Relaxed surfaces of Ag3Ge5P6 (I-43m)

Miller indices refer to the conventional cell with roughly a = 10.3 Å. A slab's termination, or an adsorbate's site, needn't be the most stable one. Unless it was free, the lattice is the bulk crystal's, which may come from another functional.

A (211) slab (18 Ag, 30 Ge and 36 P atoms), relaxed in r2SCAN+rVV10 with the first 28 atoms held:
84
Lattice="8.9299 0 0 0 14.5825 0 0 0 26.5625" pbc="T T F"
Ag 4.138 7.291 11.41
Ge 4.235 4.208 11.547
Ge 4.235 10.375 11.547
P 6.65 7.291 11.719
P 6.57 3.563 11.92
P 6.57 11.02 11.92
Ag 4.792 0 12.334
Ge 7.442 5.468 12.924
P 0.832 5.6 12.905
P 0.832 8.982 12.905
Ge 7.442 9.114 12.924
P 0.697 1.691 13
P 0.697 12.892 13
Ag 7.115 1.423 13.155
Ag 7.115 13.16 13.155
P 3.808 3.563 13.872
P 3.593 7.291 13.881
P 3.808 11.02 13.872
Ge 2.177 0 13.977
Ge 1.488 3.646 13.977
Ge 1.488 10.937 13.977
Ge 1.259 7.291 14.626
Ag 4.792 1.423 14.798
Ag 4.792 13.16 14.798
Ge 4.465 5.468 15.029
Ge 4.465 9.114 15.029
P 6.785 5.419 15.153
P 6.785 9.163 15.153
P 3.958 0 7.228
P 3.677 3.719 7.523
P 3.677 10.863 7.523
Ge 1.636 2.654 7.63
Ge 1.636 11.928 7.63
Ag 1.609 0 7.709
P 6.678 5.459 8.392
P 6.678 9.123 8.392
P 6.844 1.702 8.621
Ge 4.513 1.822 8.57
Ge 4.513 12.76 8.57
P 6.844 12.881 8.621
Ag 1.157 7.291 8.82
Ag 4.244 5.651 9.053
Ag 4.244 8.932 9.053
Ge 7.552 7.291 9.486
P 0.798 3.744 9.621
P 0.798 10.839 9.621
Ge 7.373 3.686 9.702
Ge 7.373 10.896 9.702
P 0.526 0 9.839
Ge 7.099 0 10.342
Ag 2.033 5.631 10.731
Ag 2.033 8.952 10.731
Ge 1.516 1.865 10.835
Ge 1.516 12.717 10.835
P 3.839 1.875 10.872
P 3.839 12.707 10.872
Ag 7.106 0 15.662
P 0.685 0 15.825
Ge 7.2 3.082 15.81
Ge 7.2 11.5 15.81
Ag 8.059 7.291 16.15
P 0.604 3.682 16.177
P 0.604 10.901 16.177
Ge 1.525 1.738 17.079
P 3.829 1.775 17.126
Ge 1.525 12.845 17.079
P 3.829 12.807 17.126
Ag 1.342 5.881 17.155
Ag 1.342 8.702 17.155
P 3.825 5.52 17.285
P 3.825 9.063 17.285
P 6.724 3.659 18.123
P 6.724 10.923 18.123
P 6.332 0 18.158
Ag 7.561 5.935 18.447
Ge 5.032 7.291 18.369
Ag 7.561 8.647 18.447
Ge 4.359 3.587 18.645
Ge 4.359 10.996 18.645
Ge 4.009 0 18.781
Ge 7.488 1.717 19.043
Ge 7.488 12.865 19.043
P 0.795 1.124 19.288
P 0.795 13.458 19.288

A (100) slab (12 Ag, 20 Ge and 24 P atoms), relaxed in r2SCAN+rVV10:
56
Lattice="10.3114 0 0 0 10.3114 0 0 0 25.8435" pbc="T T F"
Ge 5.156 0 7.486
Ge 8.457 1.907 7.94
Ge 1.855 8.404 7.94
Ag 0 0 8.053
P 1.663 1.563 8.82
P 8.648 8.748 8.82
P 6.358 1.371 8.982
P 8.932 3.866 9.016
P 1.38 6.445 9.016
P 3.954 8.94 8.982
Ge 0.114 2.599 10.236
Ge 10.198 7.712 10.236
Ge 2.588 0.041 10.317
Ge 7.724 10.271 10.317
Ag 5.193 3.14 10.474
Ag 7.222 4.955 10.547
Ag 3.09 5.356 10.547
Ag 5.119 7.171 10.474
P 9.073 1.3 11.692
P 3.844 1.431 11.698
P 1.469 3.841 11.686
P 8.842 6.471 11.686
P 6.468 8.881 11.698
P 1.238 9.011 11.692
Ag 5.156 5.156 12.421
Ge 7.426 2.904 12.482
Ge 2.885 7.407 12.482
Ge 0 5.156 12.892
Ge 5.156 0 12.952
Ag 0 0 13.423
Ge 2.27 2.251 13.362
Ge 8.041 8.06 13.362
P 9 3.725 14.146
P 1.312 6.586 14.146
P 6.625 1.315 14.158
P 3.918 3.856 14.151
P 6.394 6.456 14.151
P 3.687 8.996 14.158
Ag 2.066 0.2 15.297
Ag 8.245 10.111 15.297
Ag 0.037 2.015 15.37
Ag 10.274 8.296 15.37
Ge 7.743 5.115 15.526
Ge 2.568 5.196 15.526
Ge 5.269 2.557 15.607
Ge 5.042 7.755 15.607
P 3.776 1.289 16.827
P 6.535 9.022 16.827
P 1.202 3.785 16.862
P 9.109 6.527 16.862
P 6.819 3.593 17.023
P 3.493 6.719 17.023
Ag 5.156 5.156 17.79
Ge 3.301 3.249 17.904
Ge 7.01 7.063 17.904
Ge 0 5.156 18.357

A (211) slab (18 Ag, 30 Ge and 36 P atoms), relaxed in r2SCAN+rVV10 with the first 35 atoms held:
84
Lattice="8.9299 0 0 0 14.5825 0 0 0 27.9532" pbc="T T F"
Ag 4.138 7.291 11.41
Ge 4.235 4.208 11.547
Ge 4.235 10.375 11.547
P 6.65 7.291 11.719
P 6.57 3.563 11.92
P 6.57 11.02 11.92
Ag 4.792 0 12.334
Ge 7.442 5.468 12.924
P 0.832 5.6 12.905
P 0.832 8.982 12.905
Ge 7.442 9.114 12.924
P 0.697 1.691 13
P 0.697 12.892 13
Ag 7.115 1.423 13.155
Ag 7.115 13.16 13.155
P 3.808 3.563 13.872
P 3.593 7.291 13.881
P 3.808 11.02 13.872
Ge 2.177 0 13.977
Ge 1.488 3.646 13.977
Ge 1.488 10.937 13.977
Ge 1.259 7.291 14.626
Ag 4.792 1.423 14.798
Ag 4.792 13.16 14.798
Ge 4.465 5.468 15.029
Ge 4.465 9.114 15.029
P 6.785 5.419 15.153
P 6.785 9.163 15.153
Ag 7.115 0 15.619
Ge 7.212 3.083 15.757
Ge 7.212 11.499 15.757
P 0.697 0 15.929
P 0.616 3.728 16.129
P 0.616 10.854 16.129
Ag 7.768 7.291 16.544
P 4.005 0 7.229
P 3.761 3.747 7.582
P 3.761 10.836 7.582
Ag 1.671 0 7.745
Ge 1.729 2.686 7.713
Ge 1.729 11.897 7.713
P 6.805 5.551 8.484
P 6.805 9.032 8.484
P 6.885 1.705 8.64
Ge 4.558 1.813 8.586
Ge 4.558 12.769 8.586
P 6.885 12.877 8.64
Ag 4.359 5.628 9.165
Ag 4.359 8.954 9.165
Ge 7.411 3.699 9.711
P 0.833 3.764 9.673
Ge 7.895 7.291 9.652
P 0.833 10.819 9.673
Ge 7.411 10.883 9.711
P 0.544 0 9.847
Ge 7.126 0 10.354
Ag 1.822 5.895 10.539
Ag 1.822 8.687 10.539
Ge 1.539 1.863 10.848
Ge 1.539 12.719 10.848
P 3.859 1.867 10.881
P 3.859 12.715 10.881
Ge 1.537 1.839 17.139
P 3.858 1.78 17.12
Ge 1.537 12.743 17.139
P 3.858 12.802 17.12
Ag 1.264 5.909 17.164
Ag 1.264 8.673 17.164
P 3.767 5.528 17.268
P 3.767 9.054 17.268
P 6.652 3.704 18.112
P 6.652 10.878 18.112
P 6.595 0 18.243
Ge 5.001 7.291 18.337
Ge 4.314 3.603 18.626
Ge 4.314 10.98 18.626
Ge 4.131 0 18.75
Ag 7.671 5.869 18.75
Ag 7.671 8.713 18.75
Ge 7.735 1.876 18.875
Ge 7.735 12.706 18.875
P 0.956 2.269 19.4
P 0.956 12.314 19.4
Ag 1.606 0 19.849

A (110) slab (12 Ag, 20 Ge and 24 P atoms), relaxed in r2SCAN+rVV10 with the first 23 atoms held:
56
Lattice="8.9299 0 0 -2.9766 8.4192 0 0 0 27.5599" pbc="T T F"
P 3.593 2.153 10.928
P 0.832 4.105 10.928
Ge 4.235 5.99 11.408
P 0.832 1.176 12.619
Ge 7.442 1.052 12.668
Ge -1.488 7.367 12.668
P 6.65 3.233 12.8
P 0.832 7.347 12.8
Ag 4.138 3.388 13.069
Ag 1.815 5.031 13.069
Ge 4.235 0.649 14.491
Ag 1.815 2.567 14.491
Ge -0.8 4.21 14.491
Ag 4.138 5.852 14.491
P 6.65 6.162 14.491
P 3.593 8.324 14.491
Ag 4.138 3.388 15.914
Ag 1.815 5.031 15.914
P 6.65 3.233 16.182
P 0.832 7.347 16.182
Ge 7.442 1.052 16.314
Ge -1.488 7.367 16.314
P 0.832 1.176 16.363
P 3.939 2.01 7.008
P 0.582 4.384 7.008
Ge 5.42 0.19 7.424
Ge -1.628 5.173 7.424
Ag 1.46 2.064 7.583
Ag 4.906 6.938 7.632
Ag 7.897 1.061 8.754
P 6.76 3.271 8.84
P 0.83 7.464 8.84
Ag -1.632 7.799 8.754
Ge 4.444 3.101 8.942
Ge 1.442 5.224 8.942
P 3.755 5.31 9.082
Ge 1.274 1.801 10.334
Ge 4.454 0.008 10.848
Ge -1.477 4.202 10.848
P 6.587 6.361 10.768
P 3.802 8.331 10.768
Ge 4.174 5.903 17.672
P 3.674 2.178 18.074
P 0.829 4.19 18.074
Ge 7.416 4.184 18.193
P 6.519 6.324 18.185
P 3.79 8.254 18.185
Ge 1.472 8.387 18.193
Ge 1.335 1.887 18.622
Ag 7.971 1.244 19.775
Ag -1.484 7.93 19.775
Ge 4.608 3.253 19.908
Ge 1.53 5.429 19.908
P 3.825 5.41 20.123
P 6.87 3.376 20.281
P 0.893 7.602 20.281

A (111) slab (24 Ag, 40 Ge and 48 P atoms), relaxed in r2SCAN+rVV10 with the first 56 atoms held:
112
Lattice="14.5825 0 0 7.2912 12.6288 0 0 0 24.8904" pbc="T T F"
P 11.02 6.362 10.177
P 18.145 6.362 10.177
P 14.582 12.533 10.177
P 5.6 3.233 10.257
P 8.982 3.233 10.257
P 7.291 6.162 10.257
P 12.892 3.138 10.392
P 16.273 3.138 10.392
P 9.163 9.596 10.392
P 20.002 9.596 10.392
P 10.854 12.524 10.392
P 18.311 12.524 10.392
Ag 13.16 7.598 10.722
Ag 16.005 7.598 10.722
Ag 14.582 10.062 10.722
Ge 14.582 4.859 10.819
Ge 11.499 10.199 10.819
Ge 17.666 10.199 10.819
Ge 5.468 1.052 11.049
Ge 9.114 1.052 11.049
Ge 3.646 4.21 11.049
Ge 10.937 4.21 11.049
Ge 5.468 7.367 11.049
Ge 9.114 7.367 11.049
Ag 1.423 0.821 11.375
Ag 13.16 0.821 11.375
Ag 7.291 10.986 11.375
Ge 7.291 4.21 11.737
P 14.582 4.114 13.153
P 12.892 7.443 13.233
P 16.273 7.443 13.233
P 14.582 10.372 13.233
P 10.854 10.572 13.153
P 18.311 10.572 13.153
P 5.419 1.176 13.369
P 9.163 1.176 13.369
P 3.728 4.105 13.369
P 10.854 4.105 13.369
P 5.6 7.347 13.369
P 8.982 7.347 13.369
Ag 14.582 1.643 13.698
Ag 8.714 11.807 13.698
Ag 20.451 11.807 13.698
Ge 3.083 1.78 13.796
Ge 11.499 1.78 13.796
Ge 7.291 9.068 13.796
Ge 12.76 5.262 14.025
Ge 16.405 5.262 14.025
Ge 10.937 8.419 14.025
Ge 18.228 8.419 14.025
Ge 12.76 11.576 14.025
Ge 16.405 11.576 14.025
Ag 7.291 2.567 14.352
Ag 5.869 5.031 14.352
Ag 8.714 5.031 14.352
Ge 14.582 8.419 14.714
P 3.571 2.062 6.859
P 11.011 2.062 6.859
P 7.291 8.505 6.859
P 14.582 2.163 7.143
P 12.902 5.323 7.051
P 16.263 5.323 7.051
P 11.06 8.512 7.051
P 18.105 8.512 7.051
P 12.741 11.423 7.051
P 16.424 11.423 7.051
P 9.164 11.547 7.143
P 20.001 11.547 7.143
Ge 10.942 6.317 7.79
Ge 18.223 6.317 7.79
Ge 14.582 12.623 7.79
Ge 0 0 7.855
Ag 5.436 3.139 7.896
Ag 9.146 3.139 7.896
Ag 7.291 6.352 7.896
Ge 3.729 0.044 8.022
Ge 10.854 0.044 8.022
Ge 1.902 3.207 8.022
Ge 12.68 3.207 8.022
Ge 5.465 9.378 8.022
Ge 9.118 9.378 8.022
Ag 14.582 6.659 8.424
Ag 13.058 9.299 8.424
Ag 16.107 9.299 8.424
P 3.657 2.111 16.113
P 10.925 2.111 16.113
P 7.291 8.406 16.113
P 14.582 2.274 16.199
P 9.261 11.492 16.199
P 19.904 11.492 16.199
Ge 0 0 16.429
P 12.582 5.268 16.362
P 16.583 5.268 16.362
P 10.853 8.263 16.362
P 18.311 8.263 16.362
P 12.854 11.727 16.362
P 16.311 11.727 16.362
Ag 5.81 3.355 16.541
Ag 8.772 3.355 16.541
Ag 7.291 5.92 16.541
Ge 7.291 0.733 16.72
Ge 4.28 5.948 16.72
Ge 10.302 5.948 16.72
Ag 14.582 6.682 16.7
Ag 13.078 9.288 16.7
Ag 16.087 9.288 16.7
Ge 3.647 0.128 17.396
Ge 10.935 0.128 17.396
Ge 1.934 3.095 17.396
Ge 12.648 3.095 17.396
Ge 5.578 9.406 17.396
Ge 9.004 9.406 17.396

A (411) slab (30 Ag, 50 Ge and 60 P atoms), relaxed in r2SCAN+rVV10 with the first 48 atoms held:
140
Lattice="14.5825 0 0 -7.2912 15.467 0 0 0 26.5521" pbc="T T F"
Ge -3.646 7.734 11.453
Ge 3.646 7.734 11.453
Ge 7.291 7.071 11.641
P -1.872 11.55 11.596
P 1.872 11.55 11.596
P 0 5.682 11.934
P 3.728 5.473 11.984
P 10.854 5.473 11.984
Ge 0 8.131 12.015
Ge 1.823 1.719 12.061
Ge 12.76 1.719 12.061
Ag 7.291 11.359 12.135
Ag 5.869 2.096 12.194
Ag 8.714 2.096 12.194
Ge -4.208 11.303 12.294
Ge 4.208 11.303 12.294
P -5.6 14.948 12.674
P 5.6 14.948 12.674
P -1.691 15.104 12.729
P 1.691 15.104 12.729
Ag 5.869 4.778 13.143
Ag 8.714 4.778 13.143
P 7.291 9.027 13.117
Ag 0 10.982 13.202
Ge -1.823 5.156 13.276
Ge 1.823 5.156 13.276
P -3.563 9.158 13.287
P 3.563 9.158 13.287
Ge -3.646 14.608 13.884
Ge 3.646 14.608 13.884
P 1.872 2.957 14.027
P 12.711 2.957 14.027
Ge 0 13.945 14.071
P -3.563 12.347 14.415
P 3.563 12.347 14.415
P 7.291 12.556 14.364
Ge 7.291 15.005 14.446
Ge 5.468 8.593 14.491
Ge 9.114 8.593 14.491
Ag 7.291 2.767 14.565
Ag -1.423 8.97 14.625
Ag 1.423 8.97 14.625
Ge 4.208 2.71 14.724
Ge 10.375 2.71 14.724
P 5.6 6.355 15.104
P 8.982 6.355 15.104
P -1.691 6.511 15.159
P 1.691 6.511 15.159
Ge 4.478 3.437 7.218
P 12.701 1.278 7.444
P 1.721 1.135 7.462
P 5.439 1.356 7.744
Ag 1.708 3.586 7.745
Ge -2.7 12.723 7.718
Ge 2.592 12.831 7.696
Ag -0.054 12.844 7.849
Ag -1.222 3.59 7.85
P 8.898 2.285 8.042
P -0.011 10.455 8.127
Ge 5.677 6.899 8.186
P -3.741 10.726 8.307
P 3.726 10.916 8.352
Ge -0.119 0.297 8.72
Ag 1.484 6.212 8.67
Ag -1.309 6.144 8.829
Ge 8.165 6.259 8.757
Ge 3.487 0.806 8.894
Ge 10.893 1.101 8.87
Ag 7.271 13.096 8.887
P 5.415 4.668 9.045
P 9.201 4.212 9.135
P 3.611 14.239 9.366
Ge 7.078 1.529 9.519
Ge -1.848 10.334 9.546
Ge 1.839 10.361 9.54
P -3.749 14.01 9.478
P -0.017 14.526 9.583
Ag 5.768 10.718 9.843
Ag 8.77 10.669 9.786
Ge 3.222 4.351 9.941
Ge 11.47 4.4 9.896
Ag 0.278 4.222 10.038
P 8.974 8.03 10.166
P 1.72 8.123 10.243
P -1.707 8.109 10.266
P 5.625 8.175 10.26
P -0.005 1.913 10.634
P 3.721 2.166 10.832
Ag 7.215 4.143 10.773
Ge -1.864 13.769 10.835
Ge 1.836 13.782 10.828
P 10.883 2.286 10.886
Ag -5.596 13.214 10.944
Ag 5.49 13.297 10.872
P 7.331 0.442 15.4
Ag 0.024 2.021 15.369
Ag -1.393 11.794 15.509
Ag 1.407 11.835 15.534
Ge 5.439 12.004 15.727
P 3.619 0.574 15.768
P 10.985 0.581 15.761
Ge -5.442 12.05 15.759
Ge 3.625 5.96 16.374
Ge 10.981 5.989 16.394
Ge -0.02 5.464 16.471
P 5.163 9.782 16.468
P 9.306 9.813 16.473
P 7.282 4.106 16.833
Ge 7.284 6.491 16.805
Ge 5.644 0.176 16.903
Ge 9.012 0.164 16.942
P 3.709 3.691 16.886
P 10.853 3.717 16.893
Ag 0.128 9.719 16.95
Ag 1.397 0.214 16.996
Ag 13.186 0.214 16.956
Ge -2.927 9.46 17.078
Ge 2.816 9.402 17.288
Ag -1.399 3.098 17.408
Ag 1.347 3.18 17.479
P -1.883 13.352 17.542
Ag 7.237 9.166 17.568
P 1.528 13.397 17.597
P -5.647 13.229 17.748
P 5.505 13.258 17.738
P -0.55 7.467 17.879
P -2.805 7.322 18.236
P 3.122 7.205 18.285
Ge 5.567 3.757 18.428
Ge 8.994 3.781 18.44
Ge 3.411 12.389 18.377
P -0.856 11.436 18.481
Ge 7.224 11.742 18.659
P 6.173 1.39 18.822
P 8.418 1.412 18.828
Ge 1.099 6.028 18.922
P -2.78 10.695 19.135
Ge -3.665 12.969 19.15
P 3.149 10.438 19.36
Ge -0.183 13.541 19.386
